Relaxed structures from a DFT study of B2H6 adsorbed on hydroxylated monoclinic ZrO2(-111), with 4.5 bridging OH per nm²

They can include metastable forms and reference structures, such as a clean host or a free molecule. Learned potentials proposed many of the starting structures, and made any amorphous part.

A slab (B2H18O78Zr36), relaxed in r2SCAN+rVV10 with the first 45 atoms held:
134
Lattice="11.9703 0 0 -4.9808 11.1149 0 0 0 31" pbc="T T F"
H 0.136 2.003 5.001
H 6.455 5.707 5.001
H 0.808 9.414 5
H 7.439 2.711 5.131
H 1.79 6.416 5.131
H -3.862 10.115 5.135
O -0.314 2.757 5.399
O 6.005 6.461 5.4
O 0.357 10.167 5.4
O 7.946 3.331 5.665
O 2.297 7.037 5.664
O -3.355 10.739 5.665
O 10.665 0.424 6.316
O 5.014 4.129 6.315
O -0.636 7.834 6.316
O 4.149 0.677 6.63
O 8.146 0.699 6.563
Zr 9.684 2.355 6.648
O -1.501 4.382 6.631
O 2.496 4.404 6.561
Zr 4.033 6.059 6.648
O -3.155 8.109 6.562
O 4.819 8.087 6.63
Zr -1.617 9.764 6.647
Zr 3.741 2.632 7.046
Zr -1.91 6.337 7.046
Zr 4.411 10.042 7.046
Zr 6.226 0.108 7.101
Zr 0.575 3.813 7.1
Zr 6.894 7.518 7.101
O 1.75 2.014 7.175
O 8.07 5.719 7.178
O 2.42 9.424 7.178
Zr 0.501 0.4 7.405
Zr 6.821 4.106 7.405
Zr 1.17 7.811 7.405
O 5.89 2.14 7.743
O 0.24 5.845 7.743
O 6.559 9.55 7.743
O -0.659 2.231 8.026
O 5.661 5.936 8.027
O 0.011 9.641 8.027
O 8.57 3.07 8.241
O 2.919 6.775 8.241
O -2.731 10.48 8.24
O 3.797 3.011 8.989
O -1.853 6.719 8.987
O 4.466 10.424 8.99
O 6.689 0.197 9.322
O 1.036 3.899 9.316
O 7.353 7.607 9.317
O 0.241 0.316 9.545
O 6.561 4.018 9.546
O 0.911 7.725 9.546
Zr 5.563 2.03 9.845
Zr -0.088 5.735 9.844
Zr 6.228 9.443 9.849
O 4.248 0.464 10.011
O -1.405 4.169 10.008
O 4.914 7.873 10.013
Zr -0.282 2.339 10.166
Zr 6.036 6.045 10.168
Zr 0.388 9.751 10.171
Zr 8.62 3.558 10.261
Zr 2.968 7.261 10.263
Zr -2.68 10.966 10.261
O 9.743 1.728 10.421
O 4.09 5.429 10.417
O -1.557 9.136 10.42
Zr 8.43 0.157 10.594
Zr 2.774 3.863 10.586
Zr -2.877 7.57 10.582
O 1.779 1.873 10.884
O 8.094 5.582 10.881
O 2.446 9.284 10.888
O 7.305 1.995 11.12
O 1.651 5.696 11.111
O -3.997 9.406 11.107
O 4.544 2.884 11.443
O -1.113 6.583 11.439
O 5.207 10.288 11.45
O -0.211 2.853 12.186
O 6.09 6.531 12.196
O 0.442 10.246 12.197
O 8.988 3.674 12.395
O 3.343 7.359 12.395
O -2.302 11.074 12.395
O 8.091 0.045 12.701
O 2.446 3.751 12.692
O -3.206 7.461 12.685
Zr 1.528 1.777 13.023
Zr 7.842 5.491 13.023
Zr 2.194 9.188 13.027
O 0.266 0.178 13.239
Zr 7.767 2.084 13.325
O 6.595 3.881 13.283
Zr 2.117 5.788 13.326
O 0.936 7.584 13.252
Zr -3.539 9.496 13.322
Zr 4.602 3.258 13.382
Zr -1.052 6.972 13.376
Zr 5.269 10.672 13.399
O 9.846 1.537 13.742
Zr -1.341 3.562 13.76
O 4.188 5.218 13.798
Zr 4.968 7.244 13.786
O -1.465 8.927 13.795
O 6.514 8.892 13.846
Zr -0.68 10.95 13.789
O 5.841 1.489 13.861
O 0.191 5.196 13.863
O 3.321 1.763 14.121
O -2.329 5.475 14.116
O 3.992 9.162 14.114
O 0.367 2.549 14.768
O 6.712 6.275 14.766
O 1.051 9.962 14.763
O 8.688 3.126 15.048
O 2.994 6.84 15.032
O -2.668 10.546 15.028
H 0.879 3.157 15.313
H 7.222 6.912 15.278
H 1.568 10.576 15.297
H 1.851 0.173 15.435
H 2.538 7.594 15.425
H 8.238 3.871 15.463
H 5.894 10.733 15.81
H 8.113 0.351 15.995
H 9.871 1.373 16.214
B 10.527 0.35 16.693
B 8.856 0.791 16.817
H 4.562 10.894 17.34
H 11.334 0.727 17.478
H 8.464 1.469 17.708

A slab (B2H18O78Zr36), relaxed in r2SCAN+rVV10 with the first 45 atoms held:
134
Lattice="11.9703 0 0 -4.9808 11.1149 0 0 0 31" pbc="T T F"
H 0.136 2.003 5.001
H 6.455 5.707 5.001
H 0.808 9.414 5
H 7.439 2.711 5.131
H 1.79 6.416 5.131
H -3.862 10.115 5.135
O -0.314 2.757 5.399
O 6.005 6.461 5.4
O 0.357 10.167 5.4
O 7.946 3.331 5.665
O 2.297 7.037 5.664
O -3.355 10.739 5.665
O 10.665 0.424 6.316
O 5.014 4.129 6.315
O -0.636 7.834 6.316
O 4.149 0.677 6.63
O 8.146 0.699 6.563
Zr 9.684 2.355 6.648
O -1.501 4.382 6.631
O 2.496 4.404 6.561
Zr 4.033 6.059 6.648
O -3.155 8.109 6.562
O 4.819 8.087 6.63
Zr -1.617 9.764 6.647
Zr 3.741 2.632 7.046
Zr -1.91 6.337 7.046
Zr 4.411 10.042 7.046
Zr 6.226 0.108 7.101
Zr 0.575 3.813 7.1
Zr 6.894 7.518 7.101
O 1.75 2.014 7.175
O 8.07 5.719 7.178
O 2.42 9.424 7.178
Zr 0.501 0.4 7.405
Zr 6.821 4.106 7.405
Zr 1.17 7.811 7.405
O 5.89 2.14 7.743
O 0.24 5.845 7.743
O 6.559 9.55 7.743
O -0.659 2.231 8.026
O 5.661 5.936 8.027
O 0.011 9.641 8.027
O 8.57 3.07 8.241
O 2.919 6.775 8.241
O -2.731 10.48 8.24
O 3.797 3.011 8.989
O -1.853 6.719 8.987
O 4.466 10.424 8.99
O 6.689 0.197 9.322
O 1.036 3.899 9.316
O 7.352 7.607 9.317
O 0.241 0.316 9.545
O 6.561 4.018 9.546
O 0.911 7.725 9.546
Zr 5.563 2.03 9.845
Zr -0.088 5.735 9.844
Zr 6.227 9.443 9.849
O 4.248 0.464 10.011
O -1.405 4.169 10.008
O 4.914 7.873 10.013
Zr -0.282 2.339 10.166
Zr 6.035 6.045 10.168
Zr 0.388 9.751 10.171
Zr 8.619 3.558 10.261
Zr 2.967 7.261 10.263
Zr -2.681 10.966 10.261
O 9.743 1.728 10.421
O 4.09 5.429 10.417
O -1.558 9.136 10.42
Zr 8.429 0.157 10.594
Zr 2.774 3.863 10.586
Zr -2.877 7.57 10.582
O 1.779 1.873 10.884
O 8.094 5.582 10.881
O 2.446 9.284 10.888
O 7.304 1.995 11.12
O 1.65 5.696 11.111
O -3.998 9.406 11.107
O 4.544 2.885 11.443
O -1.113 6.583 11.439
O 5.207 10.289 11.45
O -0.211 2.853 12.186
O 6.09 6.531 12.196
O 0.441 10.245 12.197
O 8.987 3.674 12.395
O 3.342 7.359 12.394
O -2.303 11.074 12.395
O 8.091 0.045 12.701
O 2.446 3.751 12.691
O -3.206 7.46 12.684
Zr 1.528 1.777 13.023
Zr 7.842 5.491 13.023
Zr 2.194 9.188 13.027
O 0.266 0.179 13.241
Zr 7.767 2.083 13.325
O 6.595 3.881 13.284
Zr 2.116 5.788 13.326
O 0.936 7.584 13.252
Zr -3.54 9.496 13.322
Zr 4.602 3.258 13.382
Zr -1.052 6.971 13.376
Zr 5.268 10.672 13.398
O 9.846 1.537 13.741
Zr -1.341 3.562 13.761
O 4.188 5.218 13.798
Zr 4.967 7.244 13.786
O -1.466 8.927 13.795
O 6.513 8.892 13.846
Zr -0.681 10.95 13.789
O 5.84 1.489 13.861
O 0.19 5.196 13.864
O 3.321 1.763 14.121
O -2.329 5.475 14.116
O 3.991 9.162 14.114
O 0.366 2.55 14.769
O 6.712 6.276 14.766
O 1.05 9.962 14.763
O 8.689 3.126 15.049
O 2.993 6.84 15.032
O -2.667 10.546 15.028
H 0.878 3.16 15.311
H 7.222 6.913 15.278
H 1.567 10.577 15.297
H 1.851 0.173 15.435
H 2.537 7.593 15.425
H 8.239 3.872 15.463
H 5.878 10.728 15.814
H 8.097 0.36 15.981
H 9.859 1.372 16.214
B 10.507 0.344 16.695
B 8.837 0.793 16.81
H 4.535 10.891 17.333
H 11.309 0.717 17.487
H 8.444 1.472 17.7

A slab (B2H18O78Zr36), relaxed in r2SCAN+rVV10 with the first 45 atoms held:
134
Lattice="11.9703 0 0 -4.9808 11.1149 0 0 0 31" pbc="T T F"
H 0.136 2.003 5.001
H 6.455 5.707 5.001
H 0.808 9.414 5
H 7.439 2.711 5.131
H 1.79 6.416 5.131
H -3.862 10.115 5.135
O -0.314 2.757 5.399
O 6.005 6.461 5.4
O 0.357 10.167 5.4
O 7.946 3.331 5.665
O 2.297 7.037 5.664
O -3.355 10.739 5.665
O 10.665 0.424 6.316
O 5.014 4.129 6.315
O -0.636 7.834 6.316
O 4.149 0.677 6.63
O 8.146 0.699 6.563
Zr 9.684 2.355 6.648
O -1.501 4.382 6.631
O 2.496 4.404 6.561
Zr 4.033 6.059 6.648
O -3.155 8.109 6.562
O 4.819 8.087 6.63
Zr -1.617 9.764 6.647
Zr 3.741 2.632 7.046
Zr -1.91 6.337 7.046
Zr 4.411 10.042 7.046
Zr 6.226 0.108 7.101
Zr 0.575 3.813 7.1
Zr 6.894 7.518 7.101
O 1.75 2.014 7.175
O 8.07 5.719 7.178
O 2.42 9.424 7.178
Zr 0.501 0.4 7.405
Zr 6.821 4.106 7.405
Zr 1.17 7.811 7.405
O 5.89 2.14 7.743
O 0.24 5.845 7.743
O 6.559 9.55 7.743
O -0.659 2.231 8.026
O 5.661 5.936 8.027
O 0.011 9.641 8.027
O 8.57 3.07 8.241
O 2.919 6.775 8.241
O -2.731 10.48 8.24
O 3.798 3.011 8.989
O -1.853 6.72 8.986
O 4.466 10.425 8.991
O 6.689 0.197 9.322
O 1.035 3.898 9.315
O 7.352 7.607 9.318
O 0.242 0.316 9.545
O 6.562 4.018 9.546
O 0.911 7.726 9.547
Zr 5.564 2.029 9.845
Zr -0.089 5.735 9.843
Zr 6.226 9.444 9.851
O 4.247 0.464 10.009
O -1.405 4.169 10.008
O 4.914 7.873 10.013
Zr -0.282 2.339 10.167
Zr 6.036 6.045 10.167
Zr 0.388 9.752 10.171
Zr 8.62 3.558 10.26
Zr 2.967 7.259 10.262
Zr -2.681 10.967 10.261
O 9.743 1.728 10.422
O 4.091 5.428 10.416
O -1.557 9.137 10.421
Zr 8.432 0.157 10.597
Zr 2.774 3.862 10.585
Zr -2.877 7.572 10.581
O 1.778 1.874 10.885
O 8.095 5.583 10.88
O 2.447 9.285 10.888
O 7.305 1.995 11.12
O 1.649 5.694 11.109
O -3.998 9.407 11.109
O 4.542 2.881 11.442
O -1.113 6.585 11.438
O 5.21 10.292 11.453
O -0.216 2.849 12.189
O 6.093 6.537 12.194
O 0.442 10.249 12.197
O 8.993 3.673 12.393
O 3.338 7.349 12.39
O -2.303 11.074 12.395
O 8.096 0.049 12.706
O 2.446 3.752 12.691
O -3.205 7.463 12.685
Zr 1.527 1.779 13.024
Zr 7.845 5.491 13.021
Zr 2.195 9.185 13.022
O 0.265 0.18 13.244
Zr 7.768 2.09 13.327
O 6.593 3.885 13.267
Zr 2.116 5.787 13.326
O 0.936 7.586 13.255
Zr -3.54 9.498 13.324
Zr 4.603 3.258 13.381
Zr -1.052 6.974 13.375
Zr 5.268 10.67 13.408
O 9.843 1.537 13.772
Zr -1.341 3.565 13.765
O 4.19 5.216 13.798
Zr 4.968 7.239 13.782
O -1.463 8.93 13.799
Zr -0.68 10.95 13.788
O 5.846 1.495 13.872
O 0.188 5.199 13.861
O 6.518 8.896 13.86
O 3.324 1.763 14.119
O -2.328 5.479 14.114
O 3.994 9.145 14.093
O 0.377 2.562 14.765
O 6.714 6.272 14.764
O 1.064 9.971 14.763
O 8.674 3.145 15.041
O 2.992 6.836 15.031
O -2.663 10.551 15.03
H 0.888 3.171 15.309
H 7.222 6.911 15.274
H 1.578 10.601 15.281
H 1.863 0.186 15.431
H 8.225 3.898 15.441
H 2.537 7.589 15.425
H 5.85 10.958 15.78
H 8.785 0.017 16.133
B 9.908 0.326 16.378
H 9.996 1.628 16.396
H 10.137 0.109 17.656
B 10.28 1.42 17.667
H -0.551 1.684 17.873
H 9.394 1.881 18.311

A slab (B2H18O78Zr36), relaxed in r2SCAN+rVV10 with the first 45 atoms held:
134
Lattice="11.9703 0 0 -4.9808 11.1149 0 0 0 31" pbc="T T F"
H 0.136 2.003 5.001
H 6.455 5.707 5.001
H 0.808 9.414 5
H 7.439 2.711 5.131
H 1.79 6.416 5.131
H -3.862 10.115 5.135
O -0.314 2.757 5.399
O 6.005 6.461 5.4
O 0.357 10.167 5.4
O 7.946 3.331 5.665
O 2.297 7.037 5.664
O -3.355 10.739 5.665
O 10.665 0.424 6.316
O 5.014 4.129 6.315
O -0.636 7.834 6.316
O 4.149 0.677 6.63
O 8.146 0.699 6.563
Zr 9.684 2.355 6.648
O -1.501 4.382 6.631
O 2.496 4.404 6.561
Zr 4.033 6.059 6.648
O -3.155 8.109 6.562
O 4.819 8.087 6.63
Zr -1.617 9.764 6.647
Zr 3.741 2.632 7.046
Zr -1.91 6.337 7.046
Zr 4.411 10.042 7.046
Zr 6.226 0.108 7.101
Zr 0.575 3.813 7.1
Zr 6.894 7.518 7.101
O 1.75 2.014 7.175
O 8.07 5.719 7.178
O 2.42 9.424 7.178
Zr 0.501 0.4 7.405
Zr 6.821 4.106 7.405
Zr 1.17 7.811 7.405
O 5.89 2.14 7.743
O 0.24 5.845 7.743
O 6.559 9.55 7.743
O -0.659 2.231 8.026
O 5.661 5.936 8.027
O 0.011 9.641 8.027
O 8.57 3.07 8.241
O 2.919 6.775 8.241
O -2.731 10.48 8.24
O 3.798 3.011 8.989
O -1.853 6.72 8.986
O 4.466 10.425 8.991
O 6.689 0.197 9.322
O 1.036 3.899 9.315
O 7.352 7.607 9.318
O 0.241 0.316 9.545
O 6.562 4.018 9.546
O 0.911 7.726 9.547
Zr 5.564 2.029 9.845
Zr -0.089 5.735 9.843
Zr 6.226 9.444 9.851
O 4.247 0.464 10.009
O -1.405 4.17 10.007
O 4.914 7.873 10.013
Zr -0.282 2.339 10.167
Zr 6.036 6.045 10.167
Zr 0.388 9.752 10.171
Zr 8.62 3.558 10.26
Zr 2.967 7.259 10.262
Zr -2.681 10.967 10.261
O 9.743 1.728 10.422
O 4.091 5.428 10.416
O -1.557 9.137 10.421
Zr 8.432 0.157 10.597
Zr 2.774 3.862 10.585
Zr -2.877 7.572 10.581
O 1.778 1.874 10.884
O 8.095 5.583 10.88
O 2.447 9.285 10.888
O 7.305 1.995 11.12
O 1.649 5.694 11.109
O -3.998 9.407 11.109
O 4.543 2.881 11.442
O -1.113 6.585 11.439
O 5.21 10.292 11.454
O -0.216 2.849 12.188
O 6.093 6.537 12.194
O 0.442 10.249 12.196
O 8.994 3.673 12.393
O 3.338 7.349 12.39
O -2.303 11.074 12.395
O 8.096 0.049 12.706
O 2.447 3.752 12.691
O -3.205 7.463 12.685
Zr 1.528 1.779 13.024
Zr 7.846 5.492 13.021
Zr 2.196 9.186 13.022
O 0.265 0.181 13.244
Zr 7.768 2.09 13.326
O 6.593 3.885 13.267
Zr 2.116 5.787 13.326
O 0.937 7.587 13.255
Zr -3.54 9.498 13.323
Zr 4.603 3.258 13.381
Zr -1.052 6.974 13.375
Zr 5.268 10.67 13.409
O 9.842 1.538 13.772
Zr -1.34 3.565 13.764
O 4.19 5.216 13.798
Zr 4.968 7.239 13.782
O -1.463 8.931 13.798
Zr -0.68 10.951 13.788
O 5.847 1.495 13.872
O 0.188 5.199 13.861
O 6.518 8.897 13.86
O 3.324 1.763 14.119
O -2.327 5.479 14.114
O 3.994 9.144 14.093
O 0.377 2.563 14.764
O 6.714 6.272 14.764
O 1.064 9.972 14.763
O 8.673 3.146 15.041
O 2.992 6.836 15.031
O -2.664 10.551 15.029
H 0.889 3.172 15.307
H 7.223 6.91 15.276
H 1.577 10.603 15.28
H 1.86 0.183 15.432
H 8.222 3.897 15.444
H 2.536 7.588 15.426
H 5.831 10.95 15.784
H 8.766 0.012 16.128
B 9.889 0.32 16.378
H 9.976 1.622 16.397
H 10.112 0.102 17.658
B 10.257 1.413 17.668
H -0.573 1.674 17.879
H 9.371 1.877 18.309

A slab (B2H18O78Zr36), relaxed in r2SCAN+rVV10 with the first 45 atoms held:
134
Lattice="11.9703 0 0 -4.9808 11.1149 0 0 0 31" pbc="T T F"
H 0.136 2.003 5.001
H 6.455 5.707 5.001
H 0.808 9.414 5
H 7.439 2.711 5.131
H 1.79 6.416 5.131
H -3.862 10.115 5.135
O -0.314 2.757 5.399
O 6.005 6.461 5.4
O 0.357 10.167 5.4
O 7.946 3.331 5.665
O 2.297 7.037 5.664
O -3.355 10.739 5.665
O 10.665 0.424 6.316
O 5.014 4.129 6.315
O -0.636 7.834 6.316
O 4.149 0.677 6.63
O 8.146 0.699 6.563
Zr 9.684 2.355 6.648
O -1.501 4.382 6.631
O 2.496 4.404 6.561
Zr 4.033 6.059 6.648
O -3.155 8.109 6.562
O 4.819 8.087 6.63
Zr -1.617 9.764 6.647
Zr 3.741 2.632 7.046
Zr -1.91 6.337 7.046
Zr 4.411 10.042 7.046
Zr 6.226 0.108 7.101
Zr 0.575 3.813 7.1
Zr 6.894 7.518 7.101
O 1.75 2.014 7.175
O 8.07 5.719 7.178
O 2.42 9.424 7.178
Zr 0.501 0.4 7.405
Zr 6.821 4.106 7.405
Zr 1.17 7.811 7.405
O 5.89 2.14 7.743
O 0.24 5.845 7.743
O 6.559 9.55 7.743
O -0.659 2.231 8.026
O 5.661 5.936 8.027
O 0.011 9.641 8.027
O 8.57 3.07 8.241
O 2.919 6.775 8.241
O -2.731 10.48 8.24
O 3.79 3.011 9.001
O -1.844 6.727 8.989
O 4.473 10.444 8.972
O 6.671 0.204 9.309
O 1.045 3.899 9.329
O 7.358 7.601 9.307
O 0.243 0.322 9.541
O 6.561 4.023 9.549
O 0.909 7.712 9.546
Zr 6.233 9.439 9.839
Zr 5.543 2.041 9.866
Zr -0.083 5.732 9.853
O 4.242 0.46 10.029
O -1.401 4.173 10.007
O 4.914 7.872 9.986
Zr 0.396 9.742 10.14
Zr -0.283 2.343 10.165
Zr 6.043 6.046 10.166
Zr 8.619 3.565 10.259
Zr 2.978 7.254 10.252
Zr -2.685 10.964 10.276
O 9.745 1.734 10.425
O 4.097 5.423 10.417
O -1.548 9.145 10.445
Zr 8.419 0.167 10.557
Zr 2.794 3.844 10.625
Zr -2.873 7.575 10.582
O 2.453 9.29 10.836
O 1.761 1.87 10.906
O 8.115 5.59 10.876
O 7.303 2.004 11.098
O 1.664 5.676 11.137
O -3.996 9.408 11.072
O 5.169 10.276 11.41
O 4.516 2.853 11.491
O -1.101 6.596 11.452
O -0.233 2.85 12.208
O 6.137 6.583 12.165
O 0.485 10.228 12.172
O 8.994 3.68 12.391
O 3.345 7.406 12.369
O -2.309 11.103 12.473
O 8.089 0.055 12.662
O -3.173 7.485 12.698
O 2.451 3.699 12.774
Zr 1.444 1.775 13.033
Zr 7.849 5.507 13.017
Zr 2.236 9.176 12.992
O 0.203 0.192 13.121
O 6.569 3.903 13.185
O 0.941 7.589 13.241
Zr 7.748 2.098 13.3
Zr 2.107 5.795 13.321
Zr 5.223 10.69 13.342
Zr -1.05 6.999 13.392
Zr -3.586 9.498 13.352
Zr 4.609 3.33 13.467
O 4.218 5.293 13.599
Zr 4.981 7.291 13.747
Zr -0.571 10.897 13.737
O 5.817 1.488 13.786
O 9.806 1.538 13.787
Zr -1.375 3.57 13.797
O 6.436 8.91 13.75
O 0.175 5.216 13.858
O -1.451 8.991 13.889
O -2.33 5.494 14.118
O 3.973 9.194 14.13
O 3.263 1.65 14.317
O 6.701 6.287 14.732
O 1.143 9.936 14.723
O 0.338 2.543 14.764
O 8.598 3.167 15.006
O 3.041 6.815 14.998
O -3.286 10.235 15.204
H 0.863 3.03 15.409
H 8.124 3.887 15.437
H 7.199 6.822 15.358
H 2.595 7.54 15.45
H 1.625 10.479 15.354
H 5.414 3.603 15.574
H 3.396 3.791 15.613
B 3.462 1.417 15.737
H -3.885 10.831 15.661
H 4.111 0.36 15.906
B 4.382 3.403 16.197
H 4.453 2.118 16.308
H 2.512 1.476 16.462
H 4.453 3.782 17.327

A slab (B2H18O78Zr36), relaxed in r2SCAN+rVV10 with the first 45 atoms held:
134
Lattice="11.9703 0 0 -4.9808 11.1149 0 0 0 31" pbc="T T F"
H 0.136 2.003 5.001
H 6.455 5.707 5.001
H 0.808 9.414 5
H 7.439 2.711 5.131
H 1.79 6.416 5.131
H -3.862 10.115 5.135
O -0.314 2.757 5.399
O 6.005 6.461 5.4
O 0.357 10.167 5.4
O 7.946 3.331 5.665
O 2.297 7.037 5.664
O -3.355 10.739 5.665
O 10.665 0.424 6.316
O 5.014 4.129 6.315
O -0.636 7.834 6.316
O 4.149 0.677 6.63
O 8.146 0.699 6.563
Zr 9.684 2.355 6.648
O -1.501 4.382 6.631
O 2.496 4.404 6.561
Zr 4.033 6.059 6.648
O -3.155 8.109 6.562
O 4.819 8.087 6.63
Zr -1.617 9.764 6.647
Zr 3.741 2.632 7.046
Zr -1.91 6.337 7.046
Zr 4.411 10.042 7.046
Zr 6.226 0.108 7.101
Zr 0.575 3.813 7.1
Zr 6.894 7.518 7.101
O 1.75 2.014 7.175
O 8.07 5.719 7.178
O 2.42 9.424 7.178
Zr 0.501 0.4 7.405
Zr 6.821 4.106 7.405
Zr 1.17 7.811 7.405
O 5.89 2.14 7.743
O 0.24 5.845 7.743
O 6.559 9.55 7.743
O -0.659 2.231 8.026
O 5.661 5.936 8.027
O 0.011 9.641 8.027
O 8.57 3.07 8.241
O 2.919 6.775 8.241
O -2.731 10.48 8.24
O 3.803 3.023 8.998
O -1.841 6.755 8.963
O 4.468 10.437 8.991
O 6.682 0.191 9.331
O 1.042 3.898 9.313
O 7.345 7.613 9.299
O 0.254 0.335 9.545
O 6.554 4.013 9.541
O 0.917 7.726 9.545
Zr -0.09 5.733 9.829
Zr 6.226 9.455 9.84
Zr 5.549 2.032 9.872
O 4.244 0.462 10.004
O -1.411 4.161 9.956
O 4.916 7.884 10.003
Zr 6.038 6.04 10.137
Zr -0.286 2.354 10.162
Zr 8.621 3.551 10.244
Zr 0.405 9.736 10.206
Zr 2.969 7.29 10.28
Zr -2.674 10.98 10.256
O 9.748 1.726 10.439
O 4.108 5.446 10.449
Zr -2.888 7.577 10.542
O -1.548 9.136 10.456
Zr 8.409 0.143 10.605
Zr 2.805 3.868 10.602
O 8.089 5.586 10.84
O 1.781 1.909 10.911
O 2.474 9.293 10.911
O 7.306 1.991 11.113
O 1.661 5.678 11.077
O -4.002 9.423 11.09
O -1.231 6.478 11.382
O 4.533 2.882 11.492
O 5.22 10.303 11.452
O -0.204 2.92 12.191
O 6.13 6.579 12.169
O 0.484 10.347 12.196
O 8.993 3.673 12.372
O 3.41 7.355 12.429
O -2.31 11.085 12.378
O 8.101 0.052 12.727
O -3.192 7.494 12.658
O 0.818 7.638 12.665
O 2.546 3.884 12.758
Zr 1.512 1.829 13.026
Zr 7.889 5.484 12.977
Zr 2.163 9.155 13.135
O 6.548 3.935 13.151
Zr 1.985 5.907 13.235
O 0.28 0.237 13.261
Zr 7.741 2.103 13.304
Zr -1.075 7.022 13.279
Zr -3.484 9.538 13.296
Zr 5.264 10.738 13.376
Zr 4.603 3.286 13.488
Zr 5.153 7.412 13.71
O 5.801 1.549 13.79
O 9.839 1.578 13.78
Zr -1.37 3.584 13.771
O 0.158 5.309 13.819
O -1.443 8.954 13.781
O 6.558 8.967 13.824
Zr -0.667 11.006 13.753
O 3.303 1.771 14.072
O -2.322 5.492 14.082
O 4.068 9.189 14.113
O 4.053 5.458 14.211
O 6.817 6.305 14.672
O 2.008 7.501 14.745
O 0.389 2.657 14.75
O 1.001 10.047 14.76
O 8.584 3.186 14.983
O -2.64 10.564 15.018
H 0.901 3.235 15.326
H 1.884 0.192 15.43
H 8.092 3.887 15.426
H 7.304 6.733 15.38
H 0.865 9.334 15.393
H 5.818 3.599 15.5
H 2.598 7.512 15.505
B 4.066 5.725 15.641
H 3.833 3.449 15.873
H 4.571 6.867 15.851
H 3.024 5.653 16.238
B 4.906 3.845 16.257
H 5.034 5.138 16.321
H 5.126 3.548 17.395

A slab (B2H18O78Zr36), relaxed in r2SCAN+rVV10 with the first 45 atoms held:
134
Lattice="11.9703 0 0 -4.9808 11.1149 0 0 0 31" pbc="T T F"
H 0.136 2.003 5.001
H 6.455 5.707 5.001
H 0.808 9.414 5
H 7.439 2.711 5.131
H 1.79 6.416 5.131
H -3.862 10.115 5.135
O -0.314 2.757 5.399
O 6.005 6.461 5.4
O 0.357 10.167 5.4
O 7.946 3.331 5.665
O 2.297 7.037 5.664
O -3.355 10.739 5.665
O 10.665 0.424 6.316
O 5.014 4.129 6.315
O -0.636 7.834 6.316
O 4.149 0.677 6.63
O 8.146 0.699 6.563
Zr 9.684 2.355 6.648
O -1.501 4.382 6.631
O 2.496 4.404 6.561
Zr 4.033 6.059 6.648
O -3.155 8.109 6.562
O 4.819 8.087 6.63
Zr -1.617 9.764 6.647
Zr 3.741 2.632 7.046
Zr -1.91 6.337 7.046
Zr 4.411 10.042 7.046
Zr 6.226 0.108 7.101
Zr 0.575 3.813 7.1
Zr 6.894 7.518 7.101
O 1.75 2.014 7.175
O 8.07 5.719 7.178
O 2.42 9.424 7.178
Zr 0.501 0.4 7.405
Zr 6.821 4.106 7.405
Zr 1.17 7.811 7.405
O 5.89 2.14 7.743
O 0.24 5.845 7.743
O 6.559 9.55 7.743
O -0.659 2.231 8.026
O 5.661 5.936 8.027
O 0.011 9.641 8.027
O 8.57 3.07 8.241
O 2.919 6.775 8.241
O -2.731 10.48 8.24
O 3.804 3.014 8.982
O -1.852 6.736 8.981
O 4.469 10.427 8.998
O 6.7 0.193 9.327
O 1.031 3.893 9.302
O 7.346 7.618 9.322
O 0.244 0.317 9.543
O 6.561 4.022 9.549
O 0.913 7.729 9.55
Zr 5.573 2.026 9.841
Zr -0.094 5.734 9.838
Zr 6.219 9.459 9.87
O 4.25 0.463 9.986
O -1.41 4.174 9.989
O 4.909 7.874 10.018
Zr -0.285 2.34 10.165
Zr 6.03 6.059 10.179
Zr 0.397 9.755 10.17
Zr -2.675 10.972 10.249
Zr 8.617 3.567 10.255
Zr 2.967 7.252 10.266
O 9.743 1.737 10.42
O 4.096 5.42 10.427
O -1.549 9.14 10.431
Zr 8.453 0.153 10.615
Zr 2.769 3.857 10.565
Zr -2.881 7.577 10.569
O 1.781 1.874 10.871
O 8.082 5.607 10.872
O 2.467 9.278 10.892
O 7.315 1.992 11.113
O 1.632 5.679 11.091
O -3.983 9.409 11.115
O 4.527 2.855 11.43
O -1.137 6.572 11.434
O 5.233 10.305 11.484
O -0.204 2.877 12.177
O 6.09 6.593 12.232
O 0.472 10.285 12.185
O 9.002 3.708 12.373
O 3.313 7.281 12.386
O -2.256 11.088 12.386
O 8.1 0.058 12.732
O 2.453 3.758 12.668
O -3.202 7.493 12.699
Zr 1.528 1.79 13.008
Zr 7.854 5.497 13.015
Zr 2.224 9.167 13.007
O 0.288 0.155 13.127
O 6.573 3.885 13.16
O 0.917 7.595 13.203
Zr 7.757 2.113 13.3
Zr 2.073 5.777 13.306
Zr -3.419 9.529 13.3
Zr 4.595 3.261 13.361
Zr -1.059 6.985 13.363
Zr 5.274 10.768 13.475
O 9.84 1.596 13.686
Zr -1.347 3.591 13.759
O 0.159 5.219 13.842
O -1.425 8.963 13.771
Zr -0.623 10.993 13.782
O 5.843 1.516 13.876
O 4.144 5.198 13.862
Zr 4.914 7.135 13.856
O 4.073 9.092 13.931
O 3.329 1.78 14.105
O -2.334 5.496 14.118
O 6.646 8.994 14.213
O 0.389 2.572 14.712
O 6.717 6.136 14.723
O 1.108 9.97 14.748
O 8.638 3.158 14.995
O 2.901 6.852 15.017
O -2.615 10.582 15.011
H 1.626 10.558 15.309
H 1.889 0.183 15.446
H 11.405 0.289 15.44
H 0.875 3.04 15.397
H 8.188 3.887 15.436
H 2.443 7.59 15.434
H 7.153 6.577 15.462
B 6.455 8.713 15.609
H 4.567 10.625 15.734
H 5.441 8.03 15.837
H 7.417 8.275 16.211
B 5.673 10.832 16.19
H 6.249 9.714 16.48
H 10.618 0.198 17.286
